Crystal record: Au3SO4F (P-43m)

This crystal was derived from Ag3SO4F (P-43m; itself a constructed crystal) by replacing Ag by Au.

The geometry is from r2SCAN (VASP, 520 eV cutoff) under symmetry constraints. Single-point runs followed with TPSS (VASP). Values from PBEsol (VASP) and the machine-learned potential SevenNet-l3i5 follow a separate relaxation.

Computing times, on virtual CPUs of a shared Intel Xeon server
Method | k-points | One run
r2SCAN (VASP) | 6×6×6 | not given
r2SCAN (GPAW) | 6×6×6 | 4.5 min on 8 CPUs
PBEsol (VASP) | 6×6×6 | not given
TPSS (VASP) | 6×6×6 | not given
MGGAC (VASP) | 6×6×6 | not given
SevenNet-l3i5 | n/a | under 1 s on 1 CPU
One run is the wall time to compute the 9-atom cell from scratch, at fixed geometry with those k-points, plus any analysis of its bands, orbitals and charges, which differs between methods.

A machine-learned potential finds that this structure, once disturbed, distorts and gains at least 245 meV per atom. The formation energy's elemental references include the S8 molecule. The density of states is a broadened average over interpolated bands, and can be 20% or more from the value at the Fermi level itself.

The crystal is cubic (P-43m). Its primitive cell in fractional coordinates:
a, b, c = 5.049, 5.049, 5.049 Å; α, β, γ = 90°, 90°, 90°
O 0.1697 0.1697 0.1697
O 0.1697 0.8303 0.8303
O 0.8303 0.8303 0.1697
O 0.8303 0.1697 0.8303
F 0.5 0.5 0.5
S 0 0 0
Au 0 0.5 0.5
Au 0.5 0 0.5
Au 0.5 0.5 0

At 0 K, local-orbital PBEsol in the program SIESTA finds it unstable, with imaginary vibration at the zone centre (down to 57i cm⁻¹).

Property | r2SCAN | PBEsol | SevenNet-l3i5 | TPSS
Formation energy (eV/atom) | −0.436 | −0.318 | −0.386 | n/a
Volume per atom (Å³) | 14.30 | 13.93 | 15.15 | n/a
Density of states at E_F (states/eV per atom) | 0.36 | 0.42 | n/a | 0.44
Highest phonon at Γ (cm⁻¹) | n/a | n/a | 896 | n/a

It has no band gap in r2SCAN, and the states at the Fermi level are mainly Au d.